Relaxed crystal structures

PaTiSe4 (P2/m), relaxed in r2SCAN+rVV10:
{"group": "P2/m", "cell": {"a": 6.579, "b": 3.928, "c": 6.162, "beta": 89.54}, "sites": [["Pa", "1a", 0, 0, 0], ["Ti", "1e", 0.5, 0.5, 0], ["Se", "2m", 0.3504, 0, 0.2407], ["Se", "2n", 0.1826, 0.5, 0.7439]]}

RbTiF4 (P4/mmm), relaxed in r2SCAN+rVV10:
{"group": "P4/mmm", "cell": {"a": 3.976, "c": 6.353}, "sites": [["Rb", "1d", 0.5, 0.5, 0.5], ["Ti", "1a", 0, 0, 0], ["F", "2f", 0, 0.5, 0], ["F", "2g", 0, 0, 0.2981]]}

CsTiF4 (Pmma), relaxed in r2SCAN+rVV10:
{"group": "Pmma", "cell": {"a": 7.876, "b": 4.03, "c": 6.384}, "sites": [["Cs", "2f", 0.25, 0.5, 0.4543], ["Ti", "2a", 0, 0, 0], ["F", "2b", 0, 0.5, 0], ["F", "2e", 0.25, 0, 0.0758], ["F", "4i", 0.9531, 0, 0.2893]]}

RbTiF4 (Pmma), relaxed in r2SCAN+rVV10:
{"group": "Pmma", "cell": {"a": 7.732, "b": 4.001, "c": 6.116}, "sites": [["Rb", "2f", 0.25, 0.5, 0.4605], ["Ti", "2a", 0, 0, 0], ["F", "2b", 0, 0.5, 0], ["F", "2e", 0.25, 0, 0.1042], ["F", "4i", 0.9366, 0, 0.2964]]}

TiVO4 (Cmmm), relaxed in r2SCAN+rVV10:
{"group": "Cmmm", "cell": {"a": 6.411, "b": 6.354, "c": 2.954}, "sites": [["Ti", "2a", 0, 0, 0], ["V", "2c", 0.5, 0, 0.5], ["O", "4g", 0.3034, 0, 0], ["O", "4j", 0, 0.2015, 0.5]]}

TiVO4 (Imm2), relaxed in r2SCAN+rVV10:
{"group": "Imm2", "cell": {"a": 3.647, "b": 3.822, "c": 9.537}, "sites": [["V", "2a", 0, 0, 0.018], ["Ti", "2b", 0, 0.5, 0.2554], ["O", "2a", 0, 0, 0.2165], ["O", "2a", 0, 0, 0.8068], ["O", "2b", 0, 0.5, 0.0547], ["O", "2b", 0, 0.5, 0.4777]]}

TiVO4 (Cm), relaxed in r2SCAN+rVV10:
{"group": "Cm", "cell": {"a": 10.137, "b": 3.814, "c": 3.693, "beta": 110.5}, "sites": [["Ti", "2a", 0, 0, 0], ["V", "2a", 0.2627, 0, 0.7052], ["O", "2a", 0.0523, 0, 0.5446], ["O", "2a", 0.2244, 0, 0.2122], ["O", "2a", 0.4628, 0, 0.9521], ["O", "2a", 0.8002, 0, 0.7921]]}

RbTiH4 (P-4m2), relaxed in r2SCAN:
{"group": "P-4m2", "cell": {"a": 3.667, "c": 6.338}, "sites": [["Rb", "1c", 0.5, 0.5, 0.5], ["Ti", "1a", 0, 0, 0], ["H", "2e", 0, 0, 0.2923], ["H", "2g", 0, 0.5, 0.0496]]}

TiVO4 (P21), relaxed in r2SCAN+rVV10:
{"group": "P2_1", "cell": {"a": 5.891, "b": 4.537, "c": 5.407, "beta": 122.84}, "sites": [["V", "2a", -0.0149, 0.52, 0.2311], ["Ti", "2a", 0.5198, 0.5125, 0.2663], ["O", "2a", 0.1413, 0.2877, 0.0468], ["O", "2a", 0.8524, 0.6991, 0.4523], ["O", "2a", 0.6541, 0.2981, 0.0562], ["O", "2a", 0.3486, 0.687, 0.4479]]}

LiTiCl4 (C2), relaxed in r2SCAN+rVV10:
{"group": "C2", "cell": {"a": 7.072, "b": 14.142, "c": 6.257, "beta": 124.85}, "sites": [["Ti", "2a", 0, 0.127, 0], ["Ti", "2a", 0, 0.876, 0], ["Li", "2b", 0, 0.7527, 0.5], ["Li", "2b", 0, 0.5015, 0.5], ["Cl", "4c", 0.2447, 0.0015, 0.0065], ["Cl", "4c", 0.2562, 0.2517, 0.0131], ["Cl", "4c", 0.2293, 0.127, 0.4567], ["Cl", "4c", 0.2303, 0.8758, 0.4557]]}

LiTiCl4 (Fmmm), relaxed in r2SCAN+rVV10:
{"group": "Fmmm", "cell": {"a": 14.125, "b": 7.145, "c": 10.199}, "sites": [["Ti", "8g", 0.1183, 0, 0], ["Li", "8f", 0.25, 0.25, 0.25], ["Cl", "8h", 0, 0.2402, 0], ["Cl", "8e", 0.25, 0.25, 0], ["Cl", "16n", 0.1286, 0, 0.2295]]}

NaTiCl4 (Fmmm), relaxed in r2SCAN:
{"group": "Fmmm", "cell": {"a": 14.319, "b": 7.598, "c": 11.518}, "sites": [["Ti", "8g", 0.1211, 0, 0], ["Na", "8f", 0.25, 0.25, 0.25], ["Cl", "8h", 0, 0.2221, 0], ["Cl", "8e", 0.25, 0.25, 0], ["Cl", "16n", 0.1242, 0, 0.2033]]}

LiTiCl4 (I-4m2), relaxed in r2SCAN+rVV10:
{"group": "I-4m2", "cell": {"a": 4.978, "c": 10.395}, "sites": [["Ti", "2a", 0, 0, 0], ["Li", "2c", 0, 0.5, 0.25], ["Cl", "4e", 0, 0, 0.2245], ["Cl", "4f", 0, 0.5, 0.0091]]}

LiTiF4 (I-4m2), relaxed in r2SCAN:
{"group": "I-4m2", "cell": {"a": 3.995, "c": 9.245}, "sites": [["Ti", "2a", 0, 0, 0], ["Li", "2c", 0, 0.5, 0.25], ["F", "4e", 0, 0, 0.2051], ["F", "4f", 0, 0.5, 0.0275]]}

TlTiF4 (P4/mmm), relaxed in r2SCAN:
{"group": "P4/mmm", "cell": {"a": 3.968, "c": 6.408}, "sites": [["Tl", "1d", 0.5, 0.5, 0.5], ["Ti", "1a", 0, 0, 0], ["F", "2f", 0, 0.5, 0], ["F", "2g", 0, 0, 0.2971]]}

KTiF4 (P4/mmm), relaxed in HSE06+D3:
{"group": "P4/mmm", "cell": {"a": 3.945, "c": 6.366}, "sites": [["K", "1d", 0.5, 0.5, 0.5], ["Ti", "1a", 0, 0, 0], ["F", "2f", 0, 0.5, 0], ["F", "2g", 0, 0, 0.2981]]}
